Relaxed point defects in Ag3PO4 (P-43n)

Each is one defect in a periodic cell, named by the atoms that it adds and removes. Nearby atoms may have rearranged, and its site needn't be the most stable one. Unless it was free, the lattice is the bulk crystal's, which may come from another functional.

N in place of one O atom (Ag24NO31P8, charge -1), loosely relaxed in r2SCAN:
64
Lattice="6.019 -6.019 -6.019 6.019 6.019 -6.019 6.019 -6.019 6.019" pbc="T T T"
O 11.146 -0.872 -11.138
P 9.053 -2.974 -8.978
Ag 11.986 -1.798 -9.049
O 14.336 -3.869 -8.015
O 9.87 -2.106 -7.96
O 8.25 2.126 -8.041
Ag 9.023 0.024 -7.751
O 12.969 -0.981 -6.823
O 6.977 -1.057 -6.695
P 6.052 -5.99 -5.993
P 11.999 -5.951 -5.959
Ag 10.081 -3.042 -5.953
Ag 7.283 3.033 -5.997
Ag 13.162 -2.972 -5.908
P 6.082 -0.04 -5.949
Ag 7.118 -3.073 -5.833
O 10.991 -6.698 -5.055
N 6.995 -5.044 -5.059
O 12.882 -5.016 -5.067
O 11.138 -0.65 -5.109
O 6.989 0.85 -5.032
Ag 8.966 -5.837 -4.916
Ag 9.074 0.038 -4.785
Ag 15.077 -5.997 -4.693
O 15.86 -3.852 -3.984
O 4.048 2.308 -3.852
O 8.076 3.836 -3.859
O 14.174 -8.033 -3.781
O 10.124 -3.569 -3.832
O 8.215 -1.906 -3.566
Ag 6.204 -4.908 -3.084
Ag 12.082 -1.605 -3.051
P 9.067 -8.984 -2.989
Ag 12.065 -7.727 -3.011
Ag 12.079 -4.762 -2.973
P 3.053 -2.989 -2.976
Ag 6.085 -1.948 -3.032
Ag 6.137 1.141 -2.977
P 9.2 -2.841 -2.837
O 9.941 -7.986 -2.151
O 4.066 -2.176 -2.096
Ag 9.009 -5.961 -1.957
O 8.454 -3.84 -1.93
O 10.098 -1.958 -1.923
Ag 3.005 -0.06 -1.806
Ag 8.986 0.045 -1.623
O 5.336 -5.071 -1.063
O 5.226 0.928 -0.975
O 11.379 -5.127 -0.917
O 0.909 -0.903 -0.868
O 6.927 -0.917 -0.651
Ag 10.226 -9.048 -0.055
P 6.092 -5.963 -0.052
Ag 4.25 -3.027 0.022
Ag 7.22 -2.972 0.041
Ag 10.349 -3.066 0.06
O 7.037 -5.062 0.812
O 11.08 -6.804 0.954
Ag 9.071 -5.92 1.122
O 4.009 -3.785 2.13
O 8.177 -7.995 2.309
Ag 6.05 -4.665 3.022
O 8.182 -3.983 3.819
O 5.152 -5.127 5.109

N in place of one O atom (Ag24NO31P8, charge +1, atomic moments summing to 1.8 μB), loosely relaxed in r2SCAN:
64
Lattice="6.019 -6.019 -6.019 6.019 6.019 -6.019 6.019 -6.019 6.019" pbc="T T T"
O 11.12 -0.755 -11.073
P 9.047 -2.941 -8.975
Ag 12.063 -1.856 -9.003
O 8.213 -3.899 -8.089
O 9.939 -2.042 -8.049
O 8.273 2.098 -8.042
Ag 8.992 0.012 -7.788
O 11.205 -5.04 -6.962
O 6.94 -1.078 -6.709
P 6.05 -5.992 -5.984
P 11.985 -5.923 -5.968
Ag 13.183 -2.983 -5.999
Ag 10.18 -2.924 -5.987
Ag 7.215 2.971 -5.961
Ag 7.138 -3.096 -5.897
P 6.077 -0.049 -5.935
O 10.988 -6.707 -5.076
O 12.874 -5.01 -5.053
O 11.182 -0.686 -5.113
O 7.019 0.844 -5.057
N 7.012 -5.016 -5.027
O 5.092 -0.793 -5.007
Ag 8.944 -5.899 -4.877
Ag 15.001 -5.965 -4.783
Ag 9.109 0.029 -4.822
O 3.949 -3.815 -3.913
O 9.988 -3.746 -3.931
O 3.961 2.274 -3.89
O 8.161 -8.077 -3.823
O 14.138 -8.04 -3.779
O 8.132 -2.029 -3.717
Ag 6.141 -4.863 -3.094
P 9.094 -8.988 -2.989
Ag 12.041 -7.77 -3.037
P 3.055 -2.985 -2.954
Ag 12.068 -1.753 -2.985
Ag 6.065 1.195 -2.996
Ag 12.069 -4.808 -2.946
P 9.091 -2.962 -2.947
Ag 6.056 -1.829 -2.93
O 9.978 -8.084 -2.057
O 3.977 -2.083 -2.062
O 8.269 2.093 -2.102
O 8.294 -3.936 -2.049
O 10.01 -2.077 -2.028
Ag 3.04 0.027 -1.88
Ag 9.117 -5.997 -1.842
Ag 9.039 0.011 -1.772
O 5.327 -5.084 -1.059
O 11.283 -11.099 -0.928
O 11.335 -5.138 -0.884
O 7.004 -6.959 -0.825
O 0.963 -0.929 -0.739
O 6.914 -0.864 -0.699
P 6.115 -5.96 -0.053
Ag 10.14 -8.989 0.032
Ag 4.221 -3.037 0.001
Ag 10.231 -3.01 0.042
Ag 7.189 -2.932 0.022
O 7.031 -5.034 0.821
Ag 9.058 -5.98 1.158
O 4.019 -3.764 2.099
O 8.123 -8.09 2.261
Ag 6.083 -4.776 2.961

N in place of one O atom (Ag24NO31P8, atomic moments summing to 0.9 μB), loosely relaxed in r2SCAN:
64
Lattice="6.019 -6.019 -6.019 6.019 6.019 -6.019 6.019 -6.019 6.019" pbc="T T T"
O 11.081 -0.723 -11.068
P 9.072 -2.959 -8.988
Ag 12.047 -1.84 -9.028
O 14.332 -3.891 -8.034
O 9.94 -2.056 -8.043
O 8.3 2.097 -8.024
Ag 9.017 0.008 -7.826
O 11.268 -4.998 -6.948
O 6.984 -1.036 -6.675
P 6.025 -5.968 -5.987
P 11.985 -5.936 -5.955
Ag 13.185 -2.99 -5.962
Ag 10.127 -2.935 -5.986
Ag 7.124 -3.047 -5.866
P 6.087 -0.023 -5.929
Ag 7.221 3 -5.944
O 10.96 -6.683 -5.074
O 11.172 -0.686 -5.126
O 12.897 -5.055 -5.028
N 6.974 -4.997 -5.045
O 5.086 -0.762 -5.016
O 7.004 0.88 -5.03
Ag 8.937 -5.821 -4.929
Ag 15.01 -5.941 -4.801
Ag 9.105 0.047 -4.845
O 4 -3.792 -3.875
O 10.01 -3.665 -3.916
O 4.022 2.305 -3.903
O 8.134 -8.098 -3.788
O 14.15 -8.049 -3.771
O 8.204 -1.888 -3.567
Ag 6.156 -4.872 -3.091
P 9.092 -8.98 -2.967
Ag 12.067 -7.826 -3.012
Ag 12.067 -4.831 -2.953
Ag 6.051 -1.863 -2.996
Ag 12.109 -1.764 -2.978
Ag 6.107 1.168 -2.972
P 3.077 -2.982 -2.938
P 9.141 -2.907 -2.89
O 10.007 -8.059 -2.081
O 2.235 2.07 -2.122
O 8.338 -3.897 -2.021
O 3.975 -2.06 -2.04
O 10.107 -2.092 -1.962
Ag 9.104 -5.985 -1.899
Ag 3.043 0.014 -1.877
Ag 8.973 -0.015 -1.771
O 5.357 -5.06 -1.046
O 11.364 -5.124 -0.897
O 7.017 -6.958 -0.805
O 0.936 -0.927 -0.728
O 6.88 -0.902 -0.69
Ag 10.176 -9.083 0
P 6.119 -5.962 -0.047
Ag 4.212 -3.017 0.029
Ag 7.185 -2.957 0.033
Ag 10.248 -2.987 0.07
O 7.034 -5.051 0.85
Ag 9.065 -5.964 1.127
O 3.996 -3.777 2.117
O 8.148 -8.106 2.259
Ag 6.076 -4.807 2.978
O 5.196 -5.153 5.033

Pd in place of one Ag atom (Ag23O32P8Pd, charge -1), loosely relaxed in r2SCAN:
64
Lattice="6.019 -6.019 -6.019 6.019 6.019 -6.019 6.019 -6.019 6.019" pbc="T T T"
O 11.376 -0.927 -11.013
Ag 12.09 -1.408 -8.94
O 8.213 2.163 -8.087
O 9.738 -2.094 -7.992
Ag 8.923 0.028 -7.57
O 12.858 -0.977 -6.832
O 6.889 -1.041 -6.631
P 11.972 -6.036 -5.989
Pd 6.91 -3.023 -6.002
Ag 9.812 -3.001 -6.021
Ag 13.06 -2.997 -6.007
P 11.975 0.044 -6.04
Ag 7.581 2.995 -6.015
P 5.998 0.038 -5.933
O 6.898 -5.006 -5.381
O 12.868 -5.027 -5.197
O 11.005 -0.737 -5.131
O 11.206 -6.908 -4.971
O 6.909 0.9 -5.023
Ag 9.025 0.221 -4.66
Ag 8.939 -6.044 -4.492
Ag 15.054 -6.087 -4.439
O 15.861 -4.037 -3.987
O 9.737 -3.903 -4.05
O 4.339 2.482 -3.906
O 8.402 -1.787 -3.415
Ag 6.139 -1.74 -3.341
Ag 6.124 -4.549 -3.154
Ag 12.155 -1.539 -3.229
Ag 12.081 -4.583 -3.084
P 3.143 3.017 -3.089
P 9.125 -8.99 -2.994
P 3.105 -3.044 -3.026
Ag 12.145 -7.462 -2.857
P 9.179 -3.01 -2.913
Ag 6.135 1.581 -2.776
O 4.176 -2.285 -2.204
O 8.288 2.05 -2.177
O 10.389 -2.515 -2.093
O 9.833 -7.996 -2.025
O 8.245 -3.898 -2.042
Ag 9.041 -5.947 -1.599
Ag 3.01 -0.212 -1.398
Ag 8.936 -0.223 -1.354
O 5.181 -5.11 -1.038
O 11.375 -5.116 -1.01
O 12.936 -0.92 -0.975
O 6.851 -0.904 -0.861
O 10.936 0.618 -0.916
O 4.977 0.774 -0.862
P 12.024 -0.06 -0.066
Ag 10.185 -9.027 -0.001
Ag 4.478 -2.999 0.002
Ag 7.467 -2.993 -0.007
Ag 10.453 -3.019 0.012
O 10.927 -6.652 0.938
O 6.867 -5.085 0.853
Ag 8.929 -5.792 1.344
O 8.237 -2.12 2.045
O 2.195 -2.164 2.064
O 8.283 -8.074 2.17
O 4.187 -3.721 2.208
Ag 6.12 -4.255 3.373
O 8.373 -4.203 3.465

Pd in place of one Ag atom (Ag23O32P8Pd, charge +3), loosely relaxed in r2SCAN:
64
Lattice="6.019 -6.019 -6.019 6.019 6.019 -6.019 6.019 -6.019 6.019" pbc="T T T"
O 11.472 -0.263 -10.788
Ag 12.104 -1.752 -8.996
P 8.975 -2.818 -8.946
O 10.144 -2.246 -8.104
Ag 9.104 0.128 -7.575
O 11.231 0.611 -7.086
O 11.276 -5.073 -6.954
O 7.395 -1.06 -6.535
Pd 7.598 -3.033 -6.05
P 12.152 -5.96 -6.028
P 6.191 -5.852 -6.045
Ag 10.416 -2.995 -6.031
Ag 13.343 -2.999 -6.046
P 6.185 -0.196 -5.99
Ag 6.769 2.976 -5.985
O 7.473 -5.028 -5.619
O 13.287 -5.108 -5.413
O 6.826 0.97 -5.175
O 5.288 -1.043 -5.079
O 11.231 -0.92 -5.063
O 11.308 -6.564 -4.893
Ag 15.278 -5.948 -4.811
Ag 9.064 -0.065 -4.621
Ag 9.154 -6.176 -4.546
O 7.954 -2.416 -4.081
O 9.829 2.169 -4.093
O 10.114 -3.777 -3.977
O 4.104 -3.654 -3.894
O 8.167 -8.014 -3.573
O 14.223 -7.664 -3.552
Ag 12.063 -4.281 -3.051
P 8.924 -3.229 -3.15
Ag 12.065 -7.67 -3.022
Ag 5.998 -4.374 -2.975
Ag 5.958 -1.42 -2.955
Ag 12.003 -1.408 -2.969
Ag 6.031 1.398 -3.04
O 8.168 -4.416 -2.536
O 14.132 -3.981 -2.397
O 10.173 -8.375 -2.088
O 9.472 -2.274 -2.055
O 8.303 1.965 -2.091
O 14.03 -9.664 -2.001
O 3.742 -2.099 -1.936
Ag 9.03 -0.108 -1.771
Ag 3.059 0.115 -1.471
Ag 9.221 -6.09 -1.231
O 11.427 -5.675 -1.179
O 11.309 -11.008 -0.924
O 6.768 -1.074 -0.871
O 12.732 -1.066 -0.814
O 7.192 -6.907 -0.635
Ag 10.235 -9.038 0.015
P 6.083 -6.052 0.022
Ag 3.817 -2.974 -0.004
Ag 6.78 -3.004 0.014
Ag 9.719 -3.034 -0.033
O 6.762 -4.944 0.887
Ag 9.026 -5.929 1.703
O 9.553 -3.767 2.008
O 8.242 -7.989 2.07
P 9.037 -8.942 2.98
Ag 5.96 -4.619 2.978
P 3.078 -3.069 3.05

Pd in place of one Ag atom (Ag23O32P8Pd, charge +1), loosely relaxed in r2SCAN:
64
Lattice="6.019 -6.019 -6.019 6.019 6.019 -6.019 6.019 -6.019 6.019" pbc="T T T"
O 11.51 -0.175 -10.767
O 14.03 -2.212 -9.732
Ag 12.049 -1.722 -8.875
O 9.972 -2.003 -8.138
Ag 9.067 0.255 -7.753
O 11.207 0.654 -6.974
O 7.53 -1.033 -6.424
P 12.165 -5.965 -6.061
Ag 10.573 -2.978 -6.06
P 6.216 -5.824 -6.049
Pd 7.65 -3.034 -6.047
Ag 13.448 -2.994 -6.034
P 6.246 -0.225 -5.984
Ag 6.776 2.987 -5.977
O 7.546 -5.047 -5.691
O 13.243 -5.114 -5.346
O 6.805 0.995 -5.201
O 5.345 -1.055 -5.064
O 11.251 -6.649 -5.046
O 11.321 -0.943 -5.027
Ag 15.283 -5.939 -4.787
Ag 9.115 -0.157 -4.646
Ag 9.097 -6.292 -4.347
O 7.984 -2.456 -4.066
O 9.805 2.069 -4.101
O 10.015 -3.973 -3.987
O 3.958 -3.637 -3.826
O 14.078 -7.755 -3.738
Ag 12.053 -4.296 -3.169
P 8.919 -3.311 -3.134
Ag 5.959 1.396 -3.103
P 14.936 -8.76 -2.965
Ag 11.941 -7.587 -2.984
Ag 5.918 -4.428 -3.002
P 9.001 2.842 -3.011
Ag 5.975 -1.487 -2.938
Ag 11.96 -1.379 -2.918
O 8.096 -4.381 -2.411
O 14.017 -3.792 -2.264
O 9.983 -8.379 -2.142
O 9.584 -2.353 -2.094
O 8.234 1.83 -2.141
O 14.029 -9.626 -2.015
O 3.743 -2.016 -1.898
Ag 9.124 -0.175 -1.766
Ag 3.097 0.184 -1.416
Ag 9.268 -6.096 -1.227
O 11.51 -5.799 -1.222
O 5.314 0.969 -0.983
O 11.336 -11 -0.942
O 6.873 -1.031 -0.902
O 12.699 -1.074 -0.788
O 7.196 -6.893 -0.685
Ag 10.327 -9.042 0.022
P 6.124 -6.044 0.041
Ag 3.881 -2.984 0.009
Ag 6.85 -2.997 -0.002
Ag 9.792 -3.047 -0.032
O 6.862 -4.959 0.891
Ag 9.113 -5.87 1.728
O 8.202 -7.858 2.146
O 9.643 -3.701 2.055
Ag 5.963 -4.529 2.949
P 8.976 -8.842 3.041

Pd in place of one Ag atom (Ag23O32P8Pd, atomic moments summing to 1 μB), relaxed in r2SCAN:
64
Lattice="6.019 -6.019 -6.019 6.019 6.019 -6.019 6.019 -6.019 6.019" pbc="T T T"
Ag 12.071 -1.633 -9.243
O 10.056 -2.025 -8.378
O 14.205 -3.834 -8.018
O 8.232 -3.745 -7.963
Ag 8.916 -0.187 -7.317
O 11.218 -4.974 -6.938
O 10.852 0.86 -6.731
P 11.941 -6.009 -6.017
Pd 8.188 -3.005 -6.025
Ag 11.037 -3.003 -6.024
Ag 14.095 -3.006 -6.019
P 11.939 0.009 -6.026
Ag 7.701 3.015 -6.016
O 5.332 -1.069 -5.099
O 11.218 -1.032 -5.109
O 6.812 0.965 -5.113
O 12.801 -5.275 -4.979
O 6.724 -5.498 -4.87
Ag 8.911 -5.817 -4.728
Ag 14.938 -5.86 -4.592
Ag 8.96 -0.063 -4.429
O 8.231 -2.266 -4.086
O 14.21 -2.173 -4.019
O 9.833 1.997 -3.904
O 8.132 3.87 -3.894
O 4.012 -3.889 -3.782
O 10.06 -3.98 -3.671
Ag 12.013 -7.714 -3.167
P 15.072 -8.991 -3.037
P 3.044 -2.984 -2.998
P 9.056 -3.034 -2.994
Ag 12.051 -1.475 -2.996
Ag 6.094 -1.391 -2.969
Ag 6.027 1.48 -3.031
Ag 6 -4.311 -2.852
Ag 12.072 -4.383 -2.8
O 10.031 -8.143 -2.233
O 8.071 -3.856 -2.125
O 14.149 -3.855 -2.122
O 3.818 -1.989 -2.112
O 9.786 -1.994 -2.13
Ag 2.94 0.073 -1.595
Ag 8.994 0.058 -1.546
Ag 8.918 -6.169 -1.428
O 6.777 -6.735 -1.052
O 12.749 -6.538 -1.147
O 11.353 -10.96 -0.921
O 12.833 -0.956 -0.908
O 6.8 -0.91 -0.879
O 10.753 -5.145 -0.544
Ag 11.299 -9.026 0.003
P 11.942 -5.958 0.023
Ag 4.674 -2.999 0.006
Ag 7.663 -3.004 -0.006
Ag 10.707 -3.006 -0.01
P 11.94 -0.055 -0.026
O 10.748 -0.869 0.533
O 4.837 -0.836 0.715
O 6.799 -5.094 0.878
Ag 8.99 -6.064 1.54
O 9.782 -4.01 2.114
O 8.064 -2.15 2.117
Ag 6.092 -4.621 2.968
P 3.042 -3.025 3.001

One interstitial H atom (Ag24HO32P8, charge +1), loosely relaxed in r2SCAN:
65
Lattice="6.019 -6.019 -6.019 6.019 6.019 -6.019 6.019 -6.019 6.019" pbc="T T T"
Ag 12.088 -1.523 -8.994
O 9.959 -2.025 -8.343
O 8.153 -3.769 -8.007
Ag 8.991 0.031 -7.493
O 11.104 0.695 -7.035
O 11.089 -5.135 -6.9
Ag 13.591 -3.052 -6.057
Ag 10.788 -3.047 -6.133
Ag 7.954 -2.654 -6.139
P 12.016 -0.058 -6.046
Ag 7.419 2.965 -5.976
O 13.005 -5.178 -5.26
H 7.413 -4.606 -5.317
O 11.157 -1.037 -5.203
O 6.931 0.919 -5.217
O 5.258 -0.965 -5.147
O 6.814 -5.273 -4.935
Ag 14.999 -6.053 -4.524
Ag 9.068 -0.008 -4.515
Ag 9.306 -6.121 -3.995
O 8.2 -2.147 -4.047
O 9.863 2.105 -4.03
O 9.918 -3.99 -3.9
O 3.919 -3.881 -3.911
O 8.193 -8.039 -3.781
Ag 11.996 -7.431 -3.093
Ag 12.001 -4.449 -3.082
P 9.039 -3.014 -3.068
Ag 5.955 -1.202 -3.079
Ag 6.007 1.658 -3.059
P 15.011 -3.022 -3.026
Ag 12.064 -1.549 -3.036
P 9.061 2.955 -3.014
Ag 5.95 -4.095 -2.823
O 14.036 -3.943 -2.26
O 8.091 -3.826 -2.164
O 9.941 -2.1 -2.206
O 8.123 2.028 -2.196
O 10.035 -8.351 -2.072
O 3.815 -2.191 -2.04
Ag 9.062 -0.017 -1.565
Ag 3.029 -0.024 -1.206
O 12.877 -6.782 -1.081
Ag 9.032 -6.04 -1.064
O 6.867 -0.888 -1.089
O 7.046 -6.899 -0.832
O 11.01 -5.127 -0.834
O 0.983 -0.963 -0.789
P 12.027 -6.001 -0.051
Ag 4.375 -3.105 -0.055
Ag 7.535 -3.029 -0.071
P 6.042 -0.041 -0.087
Ag 10.429 -9.063 0.033
Ag 10.483 -3.036 0.005
P 12.008 -0.094 -0.03
O 5.223 -0.984 0.815
O 11.049 -0.917 0.815
O 6.724 -5.08 0.895
Ag 8.983 -6.036 1.877
O 8.079 -2.239 2.014
O 8.17 -8.082 2.079
O 9.855 -4.033 2.166
Ag 6.06 -4.635 2.975
P 9.009 -3.006 2.978
O 5.298 -5.125 5.059

One interstitial H atom (Ag24HO32P8, charge -1), loosely relaxed in r2SCAN:
65
Lattice="6.019 -6.019 -6.019 6.019 6.019 -6.019 6.019 -6.019 6.019" pbc="T T T"
Ag 11.983 -1.753 -9.205
O 9.896 -2.177 -8.176
O 14.17 -3.725 -8.139
O 8.202 2.142 -8.079
Ag 8.985 -0.077 -7.601
O 12.838 -0.962 -7.06
O 6.923 -1.073 -6.839
O 11.078 0.856 -6.847
Ag 7.64 -3.186 -6.056
P 12.008 -0.12 -6.069
P 12.186 -6.027 -5.994
H 9.029 -4.516 -6.016
Ag 10.451 -3.182 -5.986
Ag 13.572 -2.983 -5.971
P 6.054 -0.121 -5.977
Ag 7.448 3.077 -5.981
O 11.138 -1.058 -5.19
O 6.986 0.853 -5.196
O 11.196 -6.852 -5.129
O 13.015 -5.112 -5.06
O 6.606 -5.147 -5.012
O 5.21 -0.948 -4.983
Ag 8.997 -5.85 -4.617
Ag 15.147 -5.871 -4.464
Ag 9.075 -0.078 -4.477
O 3.981 2.106 -3.981
O 9.869 2.152 -3.961
O 8.209 -7.975 -3.926
O 8.151 -2.178 -3.863
O 14.025 -2.064 -3.824
O 10.043 -3.888 -3.589
Ag 12.21 -7.232 -3.05
Ag 6.149 1.217 -3.091
P 9.069 -8.914 -3.042
Ag 11.867 -1.212 -2.964
Ag 5.884 -4.805 -2.934
Ag 12.113 -4.178 -2.86
P 9.004 -3.002 -2.863
Ag 6.069 -1.749 -2.838
O 10.046 -8.077 -2.189
O 3.829 -1.953 -2.095
O 8.062 -3.919 -2.044
O 9.765 -2.018 -1.946
Ag 8.926 0.145 -1.592
Ag 8.975 -6.04 -1.513
Ag 3.036 0.167 -1.406
O 5.433 0.876 -1.008
O 11.068 0.902 -0.965
O 11.145 -5.317 -0.874
O 12.88 -0.845 -0.882
O 7.075 -0.995 -0.745
Ag 10.515 -9.009 -0.05
Ag 10.583 -3.163 -0.107
Ag 4.545 -2.93 -0.041
P 11.889 -0.012 -0.024
Ag 7.428 -3.155 0.1
O 10.976 -0.994 0.746
O 6.932 -5.317 0.854
Ag 9.082 -6.049 1.454
O 8.284 -2.024 1.944
O 9.914 -9.735 2.114
Ag 5.949 -4.181 2.852
P 9.052 -3.004 2.858
P 8.992 -8.915 3.04
O 8.017 -3.901 3.579

One interstitial H atom (Ag24HO32P8, atomic moments summing to 0.9 μB), relaxed in r2SCAN:
65
Lattice="6.019 -6.019 -6.019 6.019 6.019 -6.019 6.019 -6.019 6.019" pbc="T T T"
Ag 12.005 -1.763 -9.083
O 14.165 -3.827 -8.167
O 9.973 -2.232 -8.095
Ag 9.019 -0.021 -7.495
O 17.079 -5.142 -6.894
O 12.871 -1.044 -6.879
O 11.125 0.8 -6.918
Ag 7.648 -3.132 -6.095
H 9.018 -4.523 -6.008
Ag 10.456 -3.147 -5.957
P 6.034 -0.103 -6.021
P 12.012 -0.101 -6.01
Ag 7.534 3.027 -6.026
Ag 13.436 -3.047 -5.936
O 13.083 -5.159 -5.224
O 5.2 -1.042 -5.126
O 11.084 -0.961 -5.099
O 6.944 0.805 -5.14
O 11.126 -6.761 -5.05
O 6.724 -5.203 -5.009
Ag 8.96 -5.898 -4.609
Ag 9.032 -0.014 -4.563
Ag 15.236 -5.913 -4.372
O 8.115 -8.071 -3.959
O 14.327 -7.958 -3.961
O 8.1 -2.262 -3.974
O 3.903 -3.805 -3.885
O 10.057 -3.849 -3.706
Ag 6.064 1.21 -3.088
P 9.021 -8.932 -3.031
Ag 12.092 -7.173 -3.039
Ag 12.1 -4.131 -2.973
P 3.012 -2.916 -2.994
Ag 6.054 -1.762 -2.966
Ag 11.983 -1.164 -2.981
Ag 5.983 -4.822 -2.941
P 9.014 -2.981 -2.943
O 9.878 -8.004 -2.15
O 14.127 -3.83 -2.129
O 9.76 -1.937 -2.09
O 8.152 -3.901 -2.048
O 3.899 -2.064 -2.044
Ag 8.861 0.096 -1.657
Ag 8.931 -5.991 -1.599
Ag 3.076 0.132 -1.387
O 5.307 0.814 -1.018
O 12.964 -6.982 -0.931
O 11.13 -5.231 -0.855
O 6.897 -1.126 -0.78
Ag 10.651 -3.125 -0.163
Ag 10.62 -9.064 -0.084
Ag 4.454 -2.982 -0.002
P 6.107 -0.052 -0.004
P 11.965 -0.042 -0.024
Ag 7.375 -3.135 0.164
O 11.124 -1.089 0.733
O 6.897 -5.23 0.882
Ag 9.118 -5.99 1.634
O 9.9 -3.914 2.051
O 3.922 -3.802 2.096
O 8.173 -7.996 2.153
P 9.051 -2.966 2.931
Ag 5.957 -4.138 2.962
O 8.008 -3.812 3.719
O 6.961 -6.791 5.065

Si in place of one P atom (Ag24O32P7Si, charge -1), loosely relaxed in r2SCAN:
64
Lattice="6.019 -6.019 -6.019 6.019 6.019 -6.019 6.019 -6.019 6.019" pbc="T T T"
Ag 12.028 -1.404 -9.042
O 8.224 2.102 -8.109
O 9.803 -2.111 -8.034
Ag 9.023 0.007 -7.614
O 12.847 -0.959 -6.946
Ag 7.837 3.078 -6.08
Ag 7.14 -2.996 -5.968
Ag 10.183 -3.005 -6.003
Ag 13.236 -3.013 -6.044
P 6.018 0.001 -6.006
O 12.867 -5.062 -5.134
O 6.882 -4.987 -5.067
O 11.086 -0.803 -5.148
O 6.981 0.815 -5.12
O 5.179 4.991 -5.059
Ag 9.042 0.029 -4.652
Ag 15.116 -6.06 -4.492
Ag 8.978 -5.972 -4.494
O 9.89 -3.888 -3.952
O 15.873 -3.939 -4.005
O 14.111 -2.135 -3.886
O 8.134 -2.075 -3.782
O 3.928 2.099 -3.779
Ag 6.041 -1.659 -3.059
P 15.004 -9.046 -2.973
Ag 12.032 -7.477 -3.018
Ag 6.055 -4.591 -3.028
Ag 12.061 -4.533 -3.019
P 9.089 -2.977 -2.974
Ag 12.087 -1.492 -2.988
Ag 6.012 1.681 -3.029
O 3.999 -2.149 -2.226
O 8.065 2.155 -2.221
O 9.842 -8.089 -2.088
O 10.065 -2.132 -2.147
O 8.264 -3.893 -2.022
Ag 9.038 -6.006 -1.599
Ag 3.018 0.004 -1.331
Ag 9.021 -0.001 -1.328
O 12.852 -6.986 -0.894
O 5.207 -5.049 -0.935
O 11.237 -5.042 -0.899
O 1.034 -0.851 -0.948
O 6.969 -0.818 -0.916
O 5.059 0.837 -0.909
O 11 0.862 -0.939
Ag 10.245 -9.085 -0.059
P 6.026 -6.003 -0.016
Ag 4.832 -2.993 -0.024
Ag 7.895 -2.971 0.008
Ag 10.932 -3.012 0.045
P 6.018 0.009 -0.025
O 11.056 -6.839 0.874
O 6.986 -5.165 0.851
O 5.194 -0.944 0.887
Ag 9.012 -6.014 1.38
O 2.202 -2.091 2.01
O 3.978 -3.871 2.145
O 8.181 -2.112 2.074
P 9.05 -9.032 2.96
Ag 5.991 -4.483 3.043
P 3.014 -2.995 2.973
O 8.013 -3.88 3.873
Si 6.021 -6.013 6.007

Si in place of one P atom (Ag24O32P7Si, charge +1, atomic moments summing to 2 μB), loosely relaxed in r2SCAN:
64
Lattice="6.019 -6.019 -6.019 6.019 6.019 -6.019 6.019 -6.019 6.019" pbc="T T T"
O 11.077 -0.903 -11.047
P 15.001 -2.967 -9.06
Ag 12.001 -1.223 -9.034
O 14.061 -3.801 -8.141
O 9.835 -2.093 -8.123
O 8.241 2.082 -8.092
Ag 9.024 -0.01 -7.703
O 11.168 -5.076 -6.864
O 6.98 5.042 -6.926
O 6.932 -0.964 -6.842
Si 6.019 -6.017 -6.017
P 12.059 -6.016 -6.02
Ag 7.34 -3.031 -6.004
Ag 10.621 -3.018 -6.004
Ag 13.607 -2.99 -6.013
P 6.046 0.002 -6.021
P 12.009 0.003 -6.024
Ag 7.336 3.036 -6.032
O 11.115 -0.938 -5.185
O 6.94 0.962 -5.199
O 12.975 -5.184 -5.071
O 6.955 -5.028 -5.09
O 5.136 -0.826 -5.068
Ag 15.066 -6.063 -4.623
Ag 9.019 -5.998 -4.587
Ag 9.017 0.014 -4.34
O 8.133 -8.049 -3.931
O 9.907 -3.979 -3.862
O 3.942 -3.842 -3.93
O 14.077 -2.178 -3.886
O 8.221 -2.084 -3.934
O 3.905 2.113 -3.873
O 9.828 2.103 -3.918
Ag 12.016 -7.845 -2.982
Ag 12.092 -4.806 -3.001
Ag 6.01 -4.316 -3.049
P 3.027 -2.998 -2.999
P 9.042 -3.02 -3.017
Ag 12.028 -1.765 -2.963
Ag 6.068 -1.25 -3.019
Ag 6.002 1.791 -3.042
O 3.896 -2.034 -2.16
O 9.926 -8.128 -2.147
O 8.07 -3.839 -2.115
O 9.965 -2.166 -2.099
O 2.125 2.038 -2.073
Ag 9.021 -5.991 -1.484
Ag 3.007 -0.014 -1.471
Ag 9.047 0.049 -1.398
O 6.893 -6.859 -0.955
O 11.164 -5.178 -0.955
O 11.084 0.899 -1.003
O 5.133 -5.052 -0.861
O 6.958 -0.832 -0.943
Ag 10.467 -9.015 -0.034
Ag 4.599 -2.995 -0.007
Ag 7.593 -3.03 0.003
Ag 10.47 -3.02 0.031
O 5.142 -0.932 0.842
O 6.891 -5.189 0.963
Ag 9.018 -6.05 1.436
O 8.037 -2.217 2.13
Ag 5.985 -4.839 3.011
P 8.986 -3.048 3.043
